Relaxed structures: R-3 CaSnF6(01-12) on F-43m ZnS(110)

2 cells of CaSnF6(01-12) on 3 of ZnS(110), with [2-1-10] along [001]; the film is strained by +3.8% and −3.3% in the plane and +0.6% along its normal. The learned potential PET-MAD placed the film on the substrate, for up to three pairs of terminations. DFT then relaxed up to 6 Å on each side of the interface, with the rest of the substrate held and the rest of the film rigid, and the same atoms of each slab alone.

The interface (10 Ca, 60 F, 30 S, 10 Sn and 30 Zn atoms), relaxed in r2SCAN+rVV10:
140
Lattice="0 5.3705 0 -11.3925 0 0 0 0 51.2" pbc="T T F"
S -7.597 4.121 6.756
S -3.799 4.121 6.756
S -0.002 4.121 6.756
Zn -9.497 3.067 7.322
Zn -5.699 3.067 7.322
Zn -1.902 3.067 7.322
Zn -11.391 5.366 8.697
Zn -7.593 5.366 8.697
Zn -3.796 5.366 8.697
S -9.493 1.343 8.798
S -5.695 1.343 8.798
S -1.898 1.343 8.798
Zn -9.493 2.696 10.704
Zn -5.695 2.696 10.704
Zn -1.898 2.696 10.704
S -11.391 4.047 10.655
S -7.594 4.047 10.655
S -3.796 4.047 10.655
Zn -7.595 0 12.575
Zn -3.797 0 12.575
Zn 0 0 12.575
S -9.494 1.343 12.575
S -5.696 1.343 12.575
S -1.899 1.343 12.575
Zn -9.494 2.685 14.474
Zn -5.696 2.685 14.474
Zn -1.899 2.685 14.474
S -7.595 4.028 14.474
S -3.797 4.028 14.474
S 0 4.028 14.474
Zn -7.595 0 16.372
Zn -3.797 0 16.372
Zn 0 0 16.372
S -9.494 1.343 16.372
S -5.696 1.343 16.372
S -1.899 1.343 16.372
Zn -9.494 2.685 18.271
Zn -5.696 2.685 18.271
Zn -1.899 2.685 18.271
S -7.595 4.028 18.271
S -3.797 4.028 18.271
S 0 4.028 18.271
Zn -3.796 0.028 20.125
Zn -11.38 0.003 20.16
Zn -7.623 0.01 20.155
S -5.711 1.346 20.164
S -9.502 1.375 20.218
S -1.89 1.356 20.186
S -3.811 4.004 21.997
Zn -5.741 2.688 22.082
Zn -1.887 2.698 22.118
S -11.382 4.03 22.066
S -7.623 4.032 22.053
Zn -9.495 2.654 22.213
Zn -3.845 0.331 23.463
Zn -7.512 0.175 23.765
Zn -0.041 0.2 23.775
S -5.672 1.484 24.022
S -1.968 1.431 24.053
S -9.469 1.353 24.163
F -0.265 4.062 25.23
F -6.932 4.088 25.281
F -4.41 5.199 26.364
F -1.175 0.773 26.802
F -6.995 0.816 26.874
Ca -3.196 1.65 26.949
F -9.906 5.166 26.931
Sn -6.118 4.439 27.045
Ca -8.934 1.806 27.071
F -5.084 2.778 27.236
Sn -0.325 4.419 27.159
F -2.099 3.577 27.326
F -10.853 2.735 27.672
F -7.699 3.536 27.796
F -5.59 4.998 28.859
F -0.299 5.048 29.009
F -8.656 1.001 29.204
F -2.965 1.071 29.159
F -6.633 2.518 30.448
F -0.947 2.524 30.436
F -9.304 3.334 30.471
F -3.601 3.342 30.492
Sn -8.339 1.704 31.014
Sn -2.643 1.704 31.014
Ca -11.189 4.391 31.014
Ca -5.493 4.391 31.014
F -7.37 0.085 31.588
F -1.674 0.085 31.588
F -10.017 0.856 31.613
F -4.321 0.856 31.613
F -8.021 2.477 32.807
F -2.325 2.477 32.807
F -10.857 3.614 33.106
F -5.161 3.614 33.106
F -5.814 0.639 34.328
F -0.117 0.639 34.328
F -8.862 5.238 34.3
F -3.165 5.238 34.3
Ca -7.694 1.706 34.899
Ca -1.997 1.706 34.899
Sn -10.54 4.389 34.899
Sn -4.844 4.389 34.899
F -9.571 2.77 35.474
F -3.875 2.77 35.474
F -6.522 3.542 35.498
F -0.826 3.542 35.498
F -10.222 5.162 36.693
F -4.526 5.162 36.693
F -7.362 0.929 36.992
F -1.665 0.929 36.992
F -11.062 2.553 38.186
F -5.366 2.553 38.186
F -8.014 3.324 38.214
F -2.318 3.324 38.214
Sn -7.044 1.704 38.785
Sn -1.348 1.704 38.785
Ca -9.895 4.391 38.785
Ca -4.198 4.391 38.785
F -6.069 0.092 39.351
F -0.373 0.092 39.351
F -8.737 0.879 39.369
F -3.041 0.879 39.369
F -6.754 2.507 40.567
F -1.057 2.507 40.567
F -9.566 3.709 40.925
F -3.87 3.709 40.925
F -10.349 0.676 42.111
F -4.653 0.676 42.111
F -7.6 5.301 42.076
F -1.904 5.301 42.076
Ca -6.484 1.786 42.629
Ca -0.788 1.786 42.629
Sn -9.293 4.48 42.734
Sn -3.597 4.48 42.734
F -8.296 2.853 43.268
F -2.6 2.853 43.268
F -10.975 3.564 43.293
F -5.279 3.564 43.293
F -9.007 0.006 44.41
F -3.31 0.006 44.41

The strained slab of R-3 CaSnF6(01-12) alone (10 Ca, 60 F and 10 Sn atoms), relaxed in r2SCAN+rVV10:
80
Lattice="0 5.3705 0 -11.3925 0 0 0 0 32" pbc="T T F"
F -5.062 3.082 6.748
F -1.514 3.228 6.668
F -10.397 5.092 7.119
F -7.252 5.355 7.28
F -1.553 0.479 7.636
F -4.538 0.132 7.782
Ca -3.222 1.945 8.013
Sn -0.534 4.22 8.049
Ca -8.985 1.231 8.066
F -10.693 2.663 8.241
F -7.48 2.895 8.217
Sn -5.934 4.152 8.151
F -1.969 3.475 9.165
F -4.819 2.973 9.272
F -11.177 5.006 9.706
F -6.293 5.049 9.866
F -2.94 1.01 10.134
F -8.702 0.907 10.181
F -6.664 2.525 11.36
F -0.891 2.476 11.445
F -9.316 3.31 11.361
F -3.554 3.396 11.553
Sn -8.343 1.706 11.952
Sn -2.647 1.706 11.952
Ca -11.193 4.393 11.952
Ca -5.497 4.393 11.952
F -7.374 0.087 12.526
F -1.677 0.087 12.526
F -10.021 0.858 12.551
F -4.325 0.858 12.551
F -8.025 2.479 13.745
F -2.329 2.479 13.745
F -10.861 3.615 14.044
F -5.165 3.615 14.044
F -8.865 5.24 15.239
F -3.169 5.24 15.239
F -5.817 0.64 15.266
F -0.121 0.64 15.266
Ca -7.697 1.708 15.837
Ca -2.001 1.708 15.837
Sn -10.543 4.391 15.837
Sn -4.847 4.391 15.837
F -9.575 2.772 16.412
F -3.878 2.772 16.412
F -6.526 3.543 16.436
F -0.829 3.543 16.436
F -10.226 5.164 17.631
F -4.529 5.164 17.631
F -7.365 0.93 17.93
F -1.669 0.93 17.93
F -11.066 2.555 19.124
F -5.37 2.555 19.124
F -8.018 3.326 19.152
F -2.322 3.326 19.152
Sn -7.048 1.706 19.723
Sn -1.352 1.706 19.723
Ca -9.898 4.393 19.723
Ca -4.202 4.393 19.723
F -6.073 0.094 20.289
F -0.377 0.094 20.289
F -8.741 0.88 20.307
F -3.045 0.88 20.307
F -6.757 2.509 21.505
F -1.061 2.509 21.505
F -9.57 3.71 21.863
F -3.873 3.71 21.863
F -10.353 0.678 23.049
F -4.657 0.678 23.049
F -7.604 5.302 23.014
F -1.908 5.302 23.014
Ca -6.488 1.788 23.567
Ca -0.792 1.788 23.567
Sn -9.297 4.482 23.672
Sn -3.601 4.482 23.672
F -8.3 2.855 24.206
F -2.604 2.855 24.206
F -10.979 3.566 24.231
F -5.282 3.566 24.231
F -9.01 0.008 25.348
F -3.314 0.008 25.348
